Relaxed structures from a DFT study of interstitial H near the interface of Si4O5N2 on Si(001)

They can include metastable forms and reference structures, such as a clean host or a free molecule. Learned potentials proposed many of the starting structures, and made any amorphous part.

A periodic cell (H13N44O108Si308, charge +1), relaxed in HSE06:
473
Lattice="11.5491 11.5491 0 -11.5491 11.5491 0 -0.5436 -0.5228 28.8671" pbc="T T T"
O -0.642 18.827 0.147
O -0.642 7.27 0.163
O 0.401 11.295 0.332
O -11.154 11.352 0.324
O -8.243 11.313 0.351
O 3.308 11.301 0.351
Si -2.305 15.736 0.396
Si -1.231 11.292 0.535
Si 10.303 11.429 0.512
Si -2.253 3.821 0.564
O 5.151 6.03 0.603
Si -6.604 11.242 0.635
Si 4.952 11.244 0.633
O 5.144 17.578 0.606
Si 2.186 3.564 0.664
Si -6.971 7.541 0.667
Si 4.575 7.541 0.668
Si 2.185 15.122 0.672
Si -6.379 14.838 0.821
Si 5.16 14.836 0.821
Si -2.084 7.4 0.998
Si 2.276 7.576 1.038
H -2.08 14.237 1.043
Si -2.078 19.042 0.978
Si 2.28 19.137 1.037
Si -9.703 11.349 1.138
Si 1.857 11.32 1.146
Si 9.567 13.334 1.826
O -5.987 8.071 1.85
O 5.558 8.067 1.855
Si 1.795 5.519 2.045
Si -1.988 9.503 2.003
Si 9.56 9.598 1.978
Si -6.099 16.783 2.041
Si 5.462 16.781 2.043
Si 1.818 17.076 2.047
Si -6.08 13.007 2.131
Si -1.967 13.022 2.084
Si 5.483 13.01 2.132
Si -2.166 5.483 2.235
Si -9.707 13.376 2.243
Si 1.855 13.361 2.233
Si -6.013 9.657 2.301
Si 5.54 9.657 2.3
Si -2.162 17.136 2.257
Si 1.833 9.403 2.411
Si 1.819 20.97 2.396
Si -4.027 13.237 3.341
Si 7.582 13.264 3.265
Si -0.19 1.852 3.422
Si -0.146 5.544 3.442
Si -4.158 5.584 3.42
Si -3.938 9.63 3.412
Si 7.62 9.644 3.4
Si -4.176 17.135 3.42
Si -0.118 17.093 3.437
Si 3.646 5.556 3.524
Si -0.192 9.425 3.544
Si -0.118 13.372 3.508
Si 3.661 17.108 3.53
Si -0.206 20.997 3.529
Si -7.853 13.27 3.645
Si 3.707 13.263 3.641
Si -7.857 9.559 3.752
Si 3.705 9.555 3.761
Si -4.049 7.585 4.718
Si 7.505 7.599 4.711
Si 7.498 15.185 4.744
Si -0.189 7.472 4.837
Si -0.169 11.397 4.841
Si 11.364 11.442 4.793
Si 7.584 11.478 4.824
Si -4.046 15.196 4.763
Si -0.194 19.038 4.823
Si -0.169 3.691 4.873
Si 3.704 7.504 4.892
Si -3.979 11.439 4.868
Si -7.848 15.23 4.928
Si 3.704 15.225 4.925
Si -0.17 15.253 4.895
Si 3.702 19.059 4.89
Si -7.907 11.441 5.062
Si 3.649 11.44 5.065
Si -2.142 7.517 6.149
Si -2.141 19.07 6.145
Si -2.135 3.69 6.171
Si 1.748 3.674 6.248
Si -5.906 7.545 6.198
Si 1.743 7.519 6.203
Si 5.647 7.543 6.194
Si -2.072 11.428 6.221
Si 5.664 11.419 6.23
Si 9.477 11.437 6.197
Si -5.908 15.215 6.232
Si -2.134 15.24 6.189
Si 5.647 15.21 6.225
Si 1.738 19.073 6.195
Si -9.881 11.428 6.261
Si -5.906 11.407 6.253
Si 1.69 11.415 6.288
Si 1.758 15.229 6.254
Si -2.104 9.46 7.527
Si 9.446 9.473 7.513
Si 1.709 21.017 7.539
Si 1.725 1.772 7.621
Si -2.128 5.616 7.551
Si 1.749 5.616 7.591
Si -5.934 9.463 7.573
Si 1.719 9.454 7.557
Si 5.625 9.473 7.557
Si -5.922 13.308 7.607
Si -2.094 13.331 7.59
Si 1.726 13.323 7.626
Si 5.629 13.307 7.603
Si 9.455 13.333 7.578
Si -5.897 17.169 7.567
Si -2.127 17.174 7.556
Si 1.75 17.174 7.592
Si 5.65 17.164 7.561
Si -0.193 5.625 8.932
Si 3.701 5.625 8.926
Si -7.904 9.485 8.88
Si -4.01 9.48 8.923
Si -0.188 9.476 8.914
Si 3.66 9.484 8.881
Si 7.543 9.483 8.914
Si -7.87 13.295 8.928
Si 3.684 13.295 8.928
Si 7.539 13.301 8.949
Si -0.191 17.176 8.935
Si 3.703 17.176 8.925
Si -0.191 21.03 8.905
Si -0.185 1.774 8.963
Si -4.014 5.622 8.955
Si -4.013 13.3 8.956
Si -0.181 13.322 8.97
Si -4.013 17.173 8.96
Si -0.174 -0.167 10.313
Si -4.025 3.675 10.279
Si -0.172 3.69 10.297
Si -7.889 7.59 10.262
Si -4.016 7.573 10.288
Si -0.172 7.579 10.279
Si 3.665 7.589 10.263
Si 7.534 7.579 10.285
Si -7.888 11.374 10.288
Si -4.023 11.381 10.329
Si -0.172 11.38 10.319
Si 3.663 11.374 10.288
Si 7.527 11.383 10.323
Si -7.861 15.219 10.266
Si -4.024 15.225 10.282
Si -0.171 15.241 10.3
Si 3.688 15.22 10.265
Si -0.172 19.134 10.275
Si -2.109 3.641 11.616
Si 1.773 3.655 11.636
Si -2.085 7.604 11.631
Si -5.966 7.658 11.612
Si 5.587 7.658 11.612
Si -5.948 15.228 11.63
Si -2.108 15.19 11.619
Si 1.775 15.205 11.637
Si 5.602 15.229 11.628
Si -2.084 19.155 11.629
Si 1.749 7.556 11.656
Si -9.786 11.375 11.687
Si -5.983 11.384 11.665
Si -2.09 11.39 11.687
Si 1.766 11.373 11.689
Si 5.569 11.385 11.664
Si 9.458 11.391 11.684
Si 1.747 19.105 11.656
Si -2.064 5.61 12.837
Si -6.01 5.69 12.84
Si 5.542 5.69 12.841
Si -2.063 17.162 12.837
Si 1.759 5.585 12.96
Si -5.983 13.305 13.017
Si 5.567 13.305 13.015
Si 1.758 17.134 12.961
Si -2.103 1.759 13.053
Si -9.746 9.459 13.079
Si -5.932 9.521 13.113
Si -2.1 9.491 13.078
Si 1.803 9.458 13.08
Si 5.618 9.521 13.112
Si 9.449 9.492 13.076
Si -9.801 13.302 13.057
Si -2.102 13.308 13.055
Si 1.749 13.302 13.057
Si -4.031 5.773 14.028
Si -4.03 17.322 14.029
Si -0.21 5.438 14.243
Si -0.21 16.987 14.244
Si 3.699 5.67 14.299
Si 3.698 17.22 14.3
Si -0.182 1.709 14.435
Si -0.151 9.418 14.398
Si -4.066 13.273 14.377
Si -0.181 13.258 14.437
Si 7.484 13.274 14.376
Si -7.874 13.36 14.431
Si 3.676 13.361 14.431
Si -0.151 20.967 14.396
Si -7.837 9.457 14.524
Si 3.714 9.457 14.523
Si -3.993 9.625 14.515
Si 7.557 9.625 14.513
Si -4.221 3.862 15.274
Si -4.22 15.411 15.275
Si -0.123 7.36 15.524
Si -0.122 18.91 15.524
Si -4.017 7.54 15.575
Si 7.532 7.541 15.575
Si 3.606 3.808 15.736
Si 3.606 15.358 15.736
Si -0.268 3.615 15.826
Si -11.735 11.315 15.801
Si -0.186 11.316 15.804
Si -7.817 11.449 15.81
Si 3.732 11.449 15.809
Si -0.267 15.165 15.827
Si -7.808 7.466 15.861
Si 3.741 7.466 15.861
Si -3.931 11.538 16.055
Si 7.618 11.538 16.053
Si -2.486 3.86 16.74
Si -2.486 15.41 16.741
Si -2.065 7.074 16.764
Si -5.93 15.994 16.782
Si 5.619 15.994 16.782
Si -2.064 18.625 16.764
Si -5.764 6.795 16.937
Si 5.785 6.795 16.936
Si 1.694 6.872 16.913
Si 1.694 18.423 16.915
Si -9.805 11.743 17.012
Si 1.746 11.744 17.012
H -9.825 13.243 16.999
H 1.726 13.243 16.999
Si 1.699 4.372 17.052
Si 1.699 15.921 17.053
Si -5.978 11.514 17.309
Si 5.572 11.514 17.308
N -2.261 5.425 17.411
N -2.262 16.975 17.41
Si -1.873 11.513 17.471
Si 9.677 11.513 17.466
O -3.258 2.754 17.756
O -3.257 14.304 17.759
O 1.393 7.832 18.218
O -6.196 10.122 18.207
O 5.354 10.121 18.205
O 1.392 19.384 18.219
O -5.514 15.5 18.326
O 6.035 15.499 18.325
N -1.795 7.635 18.399
O -2.083 10.232 18.442
O 9.469 10.233 18.439
N -5.91 12.9 18.421
N 5.64 12.899 18.42
N -1.792 19.185 18.4
O -1.311 1.114 18.526
O 1.975 3.717 18.54
O -5.258 6.979 18.492
O 6.292 6.978 18.491
O -1.313 12.66 18.536
O 1.975 15.263 18.54
Si -4.656 14.149 18.592
Si 6.893 14.148 18.591
Si -1.859 6.014 18.944
Si -1.858 17.563 18.943
Si -9.709 11.506 19.347
Si 1.842 11.505 19.347
Si -2.168 8.94 19.407
Si -2.166 20.491 19.406
O -0.43 5.458 19.463
Si 4.424 9.95 19.548
O -0.429 17.004 19.461
O -8.133 8.676 19.565
O 3.418 8.674 19.562
Si -7.127 9.951 19.551
N -7.995 11.455 19.607
N 3.555 11.454 19.605
Si 1.813 8.375 19.673
Si 1.811 19.926 19.675
Si -7.018 12.879 19.784
Si 4.533 12.877 19.784
N 1.041 1.495 19.937
Si -4.415 7.075 19.875
N 1.041 13.042 19.94
Si -4.413 18.624 19.873
Si -0.683 1.321 20.028
Si 1.914 3.049 20.019
N -3.753 8.677 20.009
N 7.798 8.677 20.005
N -10.362 9.994 20.033
N 1.189 9.992 20.029
Si -0.683 12.864 20.037
Si 1.915 14.595 20.019
N -3.071 5.94 20.124
O -4.151 13.867 20.094
O 7.398 13.868 20.092
N -3.07 17.487 20.123
N -8.076 14.08 20.564
N 3.474 14.077 20.564
O 1.354 7.111 20.67
O -1.172 9.026 20.737
O 1.352 18.659 20.67
O -1.173 20.58 20.739
Si 0.439 5.717 20.812
O -6.141 9.718 20.808
O 5.41 9.717 20.805
O -3.998 11.255 20.817
O 7.553 11.255 20.817
Si 0.44 17.263 20.809
O -1.406 2.488 20.896
H -5.415 6.852 20.924
H 6.138 6.853 20.922
O -0.929 11.535 20.91
O 10.614 11.541 20.9
O -1.405 14.028 20.911
O 1.315 4.307 20.96
O 1.317 15.854 20.96
Si -4.539 9.751 21.066
Si 7.012 9.752 21.062
Si -0.092 10.184 21.162
Si -4.514 12.743 21.224
Si 7.04 12.744 21.225
Si -0.096 21.742 21.162
N -6.192 12.72 21.331
N 5.361 12.72 21.331
Si -2.54 5.66 21.727
Si -2.54 17.204 21.726
N -0.806 5.898 22.028
N -0.805 17.441 22.025
H -8.656 12.08 22.082
H 2.899 12.07 22.08
Si -7.677 13.169 22.063
Si 3.873 13.165 22.062
O -2.911 4.165 22.212
O -2.91 15.711 22.216
Si -2.302 2.676 22.257
Si -2.309 14.219 22.265
O 7.98 13.222 22.447
O -3.578 13.22 22.451
O -3.466 6.696 22.564
O -4.241 9.273 22.598
O 7.31 9.269 22.593
O -3.467 18.236 22.566
O 0.558 10.341 22.652
O -11 10.367 22.653
Si -4.33 7.825 23.316
Si 7.214 7.821 23.307
O -5.916 7.442 23.375
O 5.626 7.445 23.364
O -1.394 2.447 23.566
O -7.595 13.596 23.638
O 3.947 13.595 23.635
O -1.418 13.989 23.586
H 1.251 4.768 23.718
Si -0.607 6.184 23.717
H 1.291 16.352 23.695
Si -0.598 17.734 23.711
O -0.773 7.762 24.096
Si -10.539 10.896 24.14
Si 1.008 10.878 24.139
O -0.764 19.314 24.078
H -4.483 4.394 24.344
N 0.839 5.479 24.306
O -8.317 8.108 24.345
O 3.218 8.1 24.342
H -4.48 15.938 24.342
N 0.856 17.038 24.296
O -9.036 11.495 24.358
O 2.502 11.496 24.362
O -1.918 5.551 24.451
O -1.907 17.104 24.459
O 0.046 0.552 24.599
O 0.029 12.077 24.579
Si -6.839 7.53 24.697
Si 4.699 7.53 24.685
Si -1.061 1.668 24.934
N -3.728 7.768 24.922
Si -7.968 12.598 24.905
Si 3.575 12.597 24.904
Si -1.05 13.206 24.941
N -3.735 19.312 24.914
N 0.876 9.488 25.127
N 0.881 21.047 25.117
N -4.448 4.97 25.172
N -4.445 16.513 25.171
Si -3.175 6.107 25.31
Si -3.176 17.657 25.302
Si -0.642 20.323 25.344
O -6.948 6.048 25.386
O 4.597 6.046 25.367
Si -0.643 8.762 25.369
O -6.64 11.832 25.434
O 4.897 11.82 25.425
Si -9.35 8.519 25.544
Si 2.189 8.5 25.55
O -1.76 9.918 25.508
O 9.781 9.92 25.456
O 9.22 12.476 25.618
O -2.3 12.482 25.681
N -6.172 8.638 25.835
N 5.366 8.633 25.826
Si 1.355 17.121 25.942
O -0.524 2.772 25.975
Si 1.326 5.554 25.956
Si -4.491 8.849 26.045
Si 7.046 8.854 26.026
N 7.265 10.573 26.03
O -0.457 14.315 25.95
N -4.272 10.575 26.057
O -8.521 13.51 26.122
O 3.034 13.519 26.12
Si -5.818 5.162 26.172
O 1.802 7.074 26.219
Si -5.825 16.716 26.158
O 1.817 18.641 26.216
Si -2.644 11.028 26.301
Si 8.897 11.028 26.258
O 2.449 4.472 26.382
O 2.461 16.026 26.387
O -0.651 7.915 26.742
O -8.592 9.389 26.662
O 2.948 9.368 26.669
Si -5.626 11.484 26.665
Si 5.915 11.477 26.656
O -0.655 19.481 26.721
N -6.484 15.249 26.779
N 5.089 15.242 26.802
N -2.684 6.177 26.934
N -2.684 17.734 26.931
N -0.014 5.25 27.001
Si -8.174 14.847 27.001
Si 3.397 14.85 27.003
N 0.003 16.825 26.976
Si -7.1 9.115 27.184
Si 4.444 9.106 27.182
Si -0.412 3.61 27.342
O -5.074 12.875 27.307
O 6.46 12.859 27.304
Si -0.373 15.186 27.293
O -5.256 6.042 27.427
Si -1.095 6.51 27.424
O -5.258 17.603 27.409
Si -1.089 18.079 27.404
O 7.445 8.406 27.544
O -4.096 8.39 27.56
Si -3.922 6.805 27.941
N 5.09 10.544 27.887
N -6.455 10.553 27.894
O -2.349 11.022 27.909
O 9.219 11.018 27.852
Si -5.529 14.323 27.901
Si 6.055 14.309 27.935
Si -3.93 18.377 27.923
O 0.689 2.848 28.233
O -7.181 7.915 28.247
O 4.375 7.906 28.246
O -1.732 15.177 28.151
O -1.703 3.574 28.28
O 0.638 14.422 28.276
O -4.204 15.096 28.438
O -4.15 3.43 28.526
H 1.208 18.83 28.548
H 1.205 7.295 28.553
N -8.378 14.544 28.721
N 3.158 14.543 28.717

A periodic cell (H13N44O108Si308, net moment 1 μB), relaxed in HSE06:
473
Lattice="11.5491 11.5491 0 -11.5491 11.5491 0 -0.5436 -0.5228 28.8671" pbc="T T T"
O -0.634 7.309 0.147
O 0.552 11.166 0.175
O -0.616 18.824 0.158
O -11.169 11.344 0.329
O -8.266 11.306 0.337
O 3.378 11.277 0.349
Si -1.068 11.378 0.398
Si 10.29 11.414 0.525
Si -2.172 15.401 0.506
Si -2.254 3.839 0.571
O 5.151 6.022 0.618
Si -6.627 11.238 0.636
Si 5.012 11.232 0.643
O 5.149 17.583 0.611
Si 2.184 3.568 0.67
Si -6.974 7.543 0.679
Si 4.583 7.535 0.68
Si 2.179 15.113 0.661
Si -6.386 14.834 0.845
Si 5.161 14.836 0.819
Si -2.069 7.472 0.997
Si -2.057 18.982 0.997
Si 2.276 19.129 1.044
Si 2.285 7.582 1.052
Si -9.717 11.346 1.141
Si 1.915 11.292 1.106
Si -1.522 13.375 1.546
Si 9.552 13.339 1.829
O -5.988 8.078 1.858
O 5.57 8.061 1.864
Si -1.959 9.62 1.945
Si 5.463 16.781 2.045
Si 1.8 17.067 2.05
Si -1.986 21.11 1.979
Si 1.796 5.523 2.051
Si 5.508 13.012 2.13
Si -6.085 16.781 2.059
Si 1.795 1.83 2.244
Si -2.164 5.531 2.219
Si -6.198 13.006 2.169
Si 1.881 13.339 2.209
Si -2.158 17.038 2.22
Si 5.566 9.647 2.315
Si -6.012 9.668 2.301
Si 1.847 9.411 2.422
Si 1.816 20.968 2.4
H -3.058 13.208 2.469
Si 7.587 13.274 3.27
Si -0.223 1.858 3.426
Si -4.155 5.603 3.415
Si -0.152 5.558 3.439
Si 7.636 9.637 3.415
Si -3.918 9.673 3.38
Si -0.114 13.393 3.421
Si -4.153 17.142 3.418
Si -0.147 17.105 3.437
Si 3.647 5.558 3.53
Si -0.2 9.455 3.522
Si -4.293 13.282 3.519
Si 3.651 17.105 3.523
Si -0.208 20.998 3.535
Si 3.726 13.251 3.621
Si -7.941 13.275 3.677
Si -7.86 9.565 3.753
Si 3.719 9.555 3.768
Si -4.048 7.619 4.697
Si 7.506 7.594 4.719
Si 7.494 15.2 4.74
Si -0.196 7.498 4.819
Si -0.195 11.44 4.794
Si 11.351 11.445 4.796
Si 7.579 11.483 4.825
Si -4.116 15.25 4.827
Si -0.196 19.039 4.826
Si -0.186 3.703 4.871
Si 3.676 3.692 4.947
Si 3.703 7.506 4.898
Si -4.03 11.431 4.904
Si -0.178 15.245 4.858
Si 3.694 15.217 4.912
Si 3.697 19.06 4.886
Si -7.931 11.436 5.079
Si 3.644 11.444 5.063
Si -2.147 7.533 6.138
Si -2.146 3.7 6.173
Si 1.731 7.533 6.196
Si 5.643 7.546 6.202
Si -5.908 7.556 6.187
Si -2.086 11.444 6.204
Si 5.657 11.424 6.231
Si 9.467 11.441 6.203
Si -2.143 15.238 6.174
Si 1.74 15.224 6.237
Si 5.636 15.216 6.216
Si -2.142 19.071 6.151
Si 1.733 19.077 6.196
Si 1.724 3.687 6.257
Si -9.903 11.426 6.273
Si -5.938 11.392 6.286
Si 1.663 11.431 6.258
Si -5.954 15.247 6.284
Si -2.139 5.632 7.545
Si -2.113 9.476 7.515
Si 1.705 9.474 7.541
Si 9.436 9.474 7.518
Si 1.695 21.014 7.549
Si 1.712 1.778 7.624
Si 1.731 5.633 7.594
Si 5.621 5.644 7.602
Si -5.96 9.453 7.594
Si 5.615 9.479 7.559
Si -5.939 13.311 7.619
Si -2.104 13.337 7.585
Si 1.718 13.326 7.616
Si 5.623 13.315 7.599
Si 9.447 13.341 7.579
Si -2.132 17.169 7.551
Si 1.742 17.169 7.581
Si 5.643 17.172 7.55
Si -4.024 5.629 8.949
Si -0.208 5.636 8.934
Si 3.673 5.645 8.946
Si -7.925 9.48 8.897
Si -4.018 9.485 8.919
Si -0.198 9.485 8.906
Si 3.644 9.496 8.874
Si 7.533 9.487 8.917
Si -7.885 13.3 8.937
Si 3.675 13.301 8.921
Si 7.531 13.307 8.949
Si -0.197 17.177 8.931
Si 3.694 17.179 8.916
Si -0.204 21.03 8.912
Si -0.195 1.779 8.967
Si -4.021 13.305 8.956
Si -0.189 13.326 8.963
Si -4.019 17.176 8.961
Si -0.182 -0.163 10.317
Si -4.031 3.682 10.276
Si -0.181 3.698 10.298
Si -7.905 7.584 10.269
Si -4.025 7.579 10.285
Si -0.183 7.591 10.277
Si 3.645 7.608 10.271
Si 7.527 7.582 10.287
Si -7.9 11.377 10.295
Si -4.031 11.385 10.327
Si -0.18 11.386 10.314
Si 3.655 11.381 10.285
Si 7.52 11.388 10.324
Si -7.875 15.227 10.271
Si -4.031 15.229 10.284
Si -0.177 15.243 10.297
Si 3.682 15.224 10.259
Si -0.182 19.132 10.277
Si -2.117 3.646 11.617
Si 1.762 3.661 11.641
Si -2.095 7.609 11.631
Si -5.975 7.66 11.61
Si 5.576 7.663 11.611
Si -5.957 15.233 11.63
Si -2.114 15.193 11.618
Si 1.769 15.208 11.634
Si 5.595 15.233 11.625
Si -2.092 19.157 11.633
Si 1.734 7.567 11.662
Si -9.795 11.377 11.693
Si -5.99 11.388 11.666
Si -2.097 11.394 11.685
Si 1.759 11.379 11.686
Si 5.561 11.389 11.663
Si 9.45 11.394 11.686
Si 1.735 19.103 11.663
Si -2.07 5.615 12.838
Si -6.015 5.693 12.84
Si 5.534 5.696 12.841
Si -2.07 17.163 12.839
Si 1.751 5.592 12.962
Si -5.989 13.309 13.017
Si 5.561 13.31 13.014
Si 1.75 17.133 12.965
Si -2.109 1.763 13.054
Si 1.74 1.756 13.061
Si -9.753 9.46 13.082
Si -5.939 9.523 13.112
Si -2.107 9.495 13.076
Si 1.795 9.467 13.083
Si 5.612 9.525 13.112
Si 9.444 9.495 13.077
Si -2.108 13.311 13.055
Si 1.744 13.306 13.056
Si -4.037 5.776 14.03
Si -4.037 17.325 14.03
Si -0.217 5.441 14.245
Si -0.217 16.987 14.247
Si 3.693 5.675 14.3
Si 3.694 17.221 14.301
Si -0.189 1.711 14.439
Si -0.159 9.421 14.398
Si -4.071 13.277 14.377
Si -0.186 13.261 14.436
Si 7.478 13.277 14.377
Si -7.879 13.363 14.432
Si 3.671 13.364 14.43
Si -0.157 20.969 14.399
Si -7.841 9.458 14.525
Si 3.708 9.46 14.524
Si -3.999 9.626 14.514
Si 7.551 9.627 14.514
Si -4.224 3.865 15.276
Si -4.224 15.414 15.277
Si -0.126 7.364 15.525
Si -0.126 18.911 15.526
Si -4.021 7.543 15.578
Si 7.529 7.543 15.577
Si 3.604 3.812 15.736
Si 3.604 15.36 15.737
Si -0.27 3.618 15.828
Si -11.738 11.316 15.805
Si -0.19 11.316 15.802
Si -7.82 11.451 15.811
Si 3.729 11.452 15.809
Si -0.271 15.165 15.829
Si -7.81 7.467 15.864
Si 3.739 7.469 15.863
Si -3.935 11.539 16.053
Si 7.615 11.541 16.053
Si -2.488 3.863 16.741
Si -2.488 15.413 16.741
Si -2.067 7.078 16.766
Si -5.933 15.995 16.785
Si 5.617 15.995 16.785
Si -2.067 18.628 16.767
Si -5.764 6.795 16.941
Si 5.784 6.796 16.939
Si 1.691 6.875 16.914
Si 1.691 18.425 16.915
Si -9.806 11.742 17.014
Si 1.742 11.742 17.011
H -9.827 13.242 17.004
H 1.721 13.242 17.001
Si 1.698 4.372 17.053
Si 1.698 15.922 17.054
Si -5.978 11.514 17.309
Si 5.57 11.515 17.306
N -2.262 5.428 17.411
N -2.262 16.978 17.411
Si -1.875 11.51 17.466
Si 9.675 11.514 17.47
O -3.259 2.756 17.758
O -3.258 14.306 17.759
O 1.388 7.835 18.219
O -6.194 10.121 18.207
O 5.353 10.121 18.202
O 1.392 19.386 18.22
O -5.516 15.499 18.328
O 6.034 15.498 18.329
N -1.791 7.636 18.402
O -2.085 10.232 18.442
O 9.465 10.236 18.446
N -5.909 12.898 18.422
N 5.64 12.899 18.42
N -1.792 19.188 18.402
O -1.31 1.116 18.53
O 1.981 3.711 18.538
O -5.254 6.975 18.495
O 6.294 6.978 18.494
O -1.31 12.659 18.526
O 1.978 15.264 18.539
Si -4.656 14.148 18.593
Si 6.893 14.147 18.592
Si -1.853 6.013 18.944
Si -1.855 17.565 18.944
Si 1.843 11.503 19.346
Si -2.166 8.941 19.41
Si -9.705 11.504 19.35
Si -2.166 20.492 19.411
O -0.422 5.456 19.456
Si 4.423 9.949 19.546
O -0.424 17.008 19.459
O -8.13 8.675 19.565
O 3.417 8.674 19.559
Si -7.123 9.949 19.552
N -7.991 11.453 19.61
N 3.556 11.454 19.604
Si 1.811 8.375 19.674
Si 1.814 19.926 19.676
Si -7.013 12.876 19.789
Si 4.534 12.877 19.784
N 1.044 1.493 19.939
Si -4.408 7.069 19.878
N 1.044 13.042 19.935
Si -4.41 18.62 19.877
Si -0.68 1.321 20.031
Si 1.922 3.044 20.018
N -3.75 8.673 20.011
N 7.798 8.674 20.01
N -10.359 9.993 20.035
N 1.189 9.993 20.032
Si -0.68 12.867 20.026
Si 1.918 14.595 20.018
N -3.062 5.934 20.125
O -4.149 13.864 20.093
O 7.401 13.861 20.092
N -3.065 17.486 20.123
N -8.069 14.076 20.567
N 3.476 14.077 20.565
O 1.356 7.107 20.669
O -1.171 9.032 20.74
O 1.358 18.658 20.669
O -1.17 20.582 20.742
Si 0.445 5.708 20.809
O -6.136 9.714 20.808
O 5.408 9.714 20.802
O 7.552 11.249 20.821
O -3.994 11.25 20.82
Si 0.442 17.264 20.81
O -1.403 2.487 20.902
H -5.407 6.844 20.926
H 6.138 6.847 20.923
O -0.929 11.54 20.903
O 10.616 11.54 20.9
O -1.404 14.038 20.886
O 1.325 4.302 20.956
O 1.319 15.854 20.958
Si -4.534 9.746 21.07
Si 7.008 9.746 21.068
Si -0.091 10.191 21.166
Si -4.504 12.741 21.227
Si 7.041 12.739 21.226
Si -0.092 21.743 21.167
N -6.183 12.718 21.334
N 5.362 12.718 21.33
Si -2.532 5.651 21.729
Si -2.534 17.207 21.729
N -0.796 5.87 22.025
N -0.8 17.445 22.024
H -8.647 12.078 22.086
H 2.897 12.075 22.079
Si -7.668 13.167 22.07
Si 3.876 13.164 22.065
O -2.913 4.159 22.215
O -2.905 15.711 22.208
Si -2.3 2.671 22.263
Si -2.293 14.223 22.252
O -3.559 13.219 22.445
O 7.982 13.216 22.448
O -3.453 6.694 22.559
O -4.235 9.267 22.6
O 7.296 9.262 22.598
O -3.465 18.24 22.558
O -10.994 10.375 22.654
O 0.559 10.36 22.653
Si -4.32 7.817 23.317
Si 7.213 7.813 23.315
O -5.905 7.434 23.371
O 5.63 7.418 23.376
O -1.372 13.993 23.55
O -1.395 2.441 23.572
O -7.583 13.596 23.641
O 3.96 13.589 23.637
H 1.27 4.734 23.737
Si -0.585 6.158 23.714
H 1.274 16.316 23.695
Si -0.59 17.727 23.715
O -0.73 7.744 24.049
Si -10.532 10.9 24.146
Si 1.023 10.883 24.144
O -0.749 19.303 24.098
H -4.476 4.384 24.344
N 0.856 5.452 24.315
O -8.304 8.106 24.331
N 0.866 17.027 24.285
O 3.233 8.07 24.357
O -9.033 11.507 24.363
O 2.525 11.485 24.357
H -4.459 15.924 24.366
O -1.906 17.096 24.441
O -1.905 5.549 24.454
O 0.051 0.554 24.604
O 0.066 12.097 24.592
Si -6.831 7.521 24.693
Si 4.715 7.503 24.707
Si -1.058 1.667 24.944
N -3.72 7.754 24.921
Si -7.954 12.599 24.914
Si 3.592 12.588 24.908
Si -1.04 13.215 24.921
N -3.726 19.307 24.914
N 0.892 9.482 25.115
N 0.895 21.045 25.112
N -4.437 4.958 25.172
N -4.422 16.505 25.191
Si -3.167 6.095 25.315
Si -0.635 8.754 25.315
Si -3.158 17.655 25.309
O -6.936 6.037 25.376
O 4.626 6.024 25.403
O -1.761 9.907 25.358
O -6.633 11.816 25.428
O 4.915 11.813 25.427
Si -0.623 20.317 25.362
Si -9.337 8.513 25.533
O 9.8 9.914 25.468
Si 2.201 8.494 25.554
O -2.316 12.468 25.585
O 9.227 12.468 25.625
N -6.169 8.624 25.836
N 5.379 8.618 25.835
Si 1.367 17.112 25.934
O -0.527 2.777 25.979
Si 1.343 5.545 25.969
Si -4.488 8.835 26.041
Si 7.059 8.84 26.037
N -4.267 10.557 26.034
N 7.279 10.561 26.026
O -0.495 14.322 25.953
O -8.492 13.518 26.131
O 3.046 13.507 26.121
Si -5.809 5.153 26.172
O 1.798 7.073 26.223
Si -2.625 11.003 26.2
Si -5.791 16.694 26.196
O 1.836 18.632 26.196
Si 8.907 11.017 26.266
O 2.477 4.474 26.401
O 2.478 16.017 26.365
O -0.676 7.917 26.692
O -8.584 9.381 26.654
O 2.964 9.365 26.668
Si -5.619 11.465 26.664
Si 5.935 11.469 26.657
O -0.617 19.488 26.744
N -6.44 15.23 26.83
N 5.097 15.234 26.798
N -2.68 6.164 26.939
N -2.654 17.759 26.922
N -0.007 5.254 27.006
Si -8.14 14.849 27.025
Si 3.403 14.845 27.001
N 0.023 16.827 26.967
Si -7.096 9.102 27.187
Si 4.459 9.097 27.19
Si -0.41 3.616 27.348
O -5.074 12.843 27.315
O 6.472 12.854 27.305
Si -0.395 15.196 27.301
O -5.249 6.036 27.425
Si -1.092 6.521 27.413
O -5.221 17.575 27.446
Si -1.064 18.078 27.417
O -4.094 8.384 27.554
O 7.455 8.394 27.553
O -2.225 10.943 27.769
Si -3.917 6.802 27.946
N -6.458 10.542 27.896
N 5.125 10.529 27.888
O 9.212 11.014 27.862
Si 6.061 14.304 27.936
Si -3.894 18.364 27.942
Si -5.482 14.283 27.964
O 0.693 2.852 28.233
O -7.185 7.903 28.248
O -1.74 15.268 28.152
O -1.698 3.577 28.288
O 4.382 7.898 28.254
O 0.644 14.421 28.253
O -4.146 3.433 28.523
H 1.227 18.836 28.548
H 1.216 7.303 28.566
O -4.133 14.924 28.571
N -8.378 14.547 28.736
N 3.161 14.547 28.713
